Relaxed crystal structures

Cu12Nb3AsTe16 (I-43m), relaxed in HSEsol:
{"group": "I-43m", "cell": {"a": 11.901}, "sites": [["Cu", "12d", 0.25, 0.5, 0], ["Cu", "12e", 0.2615, 0, 0], ["Nb", "6b", 0, 0.5, 0.5], ["As", "2a", 0, 0, 0], ["Te", "8c", 0.1242, 0.1242, 0.1242], ["Te", "24g", 0.1287, 0.1287, 0.6256]]}

Cu12Nb3SbTe16 (I-43m), relaxed in HSEsol:
{"group": "I-43m", "cell": {"a": 11.851}, "sites": [["Cu", "12d", 0.25, 0.5, 0], ["Cu", "12e", 0.2551, 0, 0], ["Nb", "6b", 0, 0.5, 0.5], ["Sb", "2a", 0, 0, 0], ["Te", "8c", 0.1335, 0.1335, 0.1335], ["Te", "24g", 0.1285, 0.1285, 0.6271]]}

TlCu11Nb4Te16 (I-42m), relaxed in HSEsol:
{"group": "I-42m", "cell": {"a": 11.778, "c": 12.858}, "sites": [["Tl", "2a", 0, 0, 0], ["Cu", "2b", 0, 0, 0.5], ["Cu", "4c", 0, 0.5, 0], ["Cu", "16j", 0.0077, 0.2531, 0.2692], ["Nb", "4d", 0, 0.5, 0.25], ["Nb", "4e", 0, 0, 0.2835], ["Te", "8i", 0.1275, 0.1275, 0.8346], ["Te", "8i", 0.1335, 0.1335, 0.3925], ["Te", "16j", 0.1194, 0.3687, 0.1268]]}

Cu12Nb4Te15S (R3m), relaxed in HSEsol:
{"group": "R3m", "cell": {"a": 16.58, "c": 10.267}, "sites": [["Cu", "9b", 0.0792, 0.9208, 0], ["Cu", "9b", 0.2498, 0.7502, 0.3293], ["Cu", "18c", 0.0826, 0.4144, 0.9957], ["Nb", "3a", 0, 0, 0.8285], ["Nb", "9b", 0.1655, 0.8345, 0.1633], ["Te", "9b", 0.0864, 0.9136, 0.7459], ["Te", "9b", 0.1662, 0.8338, 0.4188], ["Te", "9b", 0.2517, 0.7483, 0.0784], ["Te", "18c", 0.089, 0.4157, 0.7445], ["S", "3a", 0, 0, 0.051]]}

Cu12Nb4Te15Se (R3m), relaxed in HSEsol:
{"group": "R3m", "cell": {"a": 16.636, "c": 10.253}, "sites": [["Cu", "9b", 0.0815, 0.9185, 0], ["Cu", "9b", 0.25, 0.75, 0.3314], ["Cu", "18c", 0.0829, 0.4154, 0.9982], ["Nb", "3a", 0, 0, 0.8317], ["Nb", "9b", 0.166, 0.834, 0.1653], ["Te", "9b", 0.0859, 0.9141, 0.7471], ["Te", "9b", 0.1664, 0.8336, 0.4211], ["Te", "9b", 0.2519, 0.7481, 0.08], ["Te", "18c", 0.0875, 0.4152, 0.7466], ["Se", "3a", 0, 0, 0.0672]]}

NaCu11Nb4Te16 (I-42m), relaxed in HSEsol:
{"group": "I-42m", "cell": {"a": 11.834, "c": 12.328}, "sites": [["Na", "2a", 0, 0, 0], ["Cu", "2b", 0, 0, 0.5], ["Cu", "4c", 0, 0.5, 0], ["Cu", "16j", 0.0038, 0.2524, 0.2621], ["Nb", "4d", 0, 0.5, 0.25], ["Nb", "4e", 0, 0, 0.2654], ["Te", "8i", 0.1299, 0.1299, 0.3855], ["Te", "8i", 0.1324, 0.1324, 0.8494], ["Te", "16j", 0.1224, 0.3703, 0.1237]]}

Cu12TaNb3Te16 (I-43m), relaxed in HSEsol:
{"group": "I-43m", "cell": {"a": 11.824}, "sites": [["Cu", "12d", 0.25, 0.5, 0], ["Cu", "12e", 0.2499, 0, 0], ["Ta", "2a", 0, 0, 0], ["Nb", "6b", 0, 0.5, 0.5], ["Te", "8c", 0.1283, 0.1283, 0.1283], ["Te", "24g", 0.1281, 0.1281, 0.6281]]}

LiCu11Nb4Te16 (I-42m), relaxed in HSEsol:
{"group": "I-42m", "cell": {"a": 11.811, "c": 12.031}, "sites": [["Li", "2a", 0, 0, 0], ["Cu", "2b", 0, 0, 0.5], ["Cu", "4c", 0, 0.5, 0], ["Cu", "16j", 0.0015, 0.2507, 0.255], ["Nb", "4d", 0, 0.5, 0.25], ["Nb", "4e", 0, 0, 0.2578], ["Te", "8i", 0.1293, 0.1293, 0.3817], ["Te", "8i", 0.1286, 0.1286, 0.867], ["Te", "16j", 0.1259, 0.3711, 0.1225]]}

Cu12Nb3SbTe16 (R3m), no spin, relaxed in HSEsol:
{"group": "R3m", "cell": {"a": 16.756, "c": 10.226}, "sites": [["Cu", "9b", 0.0879, 0.9121, -0.0006], ["Cu", "9b", 0.2502, 0.7498, 0.3363], ["Cu", "18c", 0.0834, 0.4177, 0.0044], ["Sb", "3a", 0, 0, 0.8076], ["Nb", "9b", 0.1674, 0.8326, 0.1701], ["Te", "9b", 0.0925, 0.9075, 0.7406], ["Te", "9b", 0.1671, 0.8329, 0.4268], ["Te", "9b", 0.2526, 0.7474, 0.0831], ["Te", "18c", 0.0839, 0.4137, 0.7521], ["Te", "3a", 0, 0, 0.0726]]}
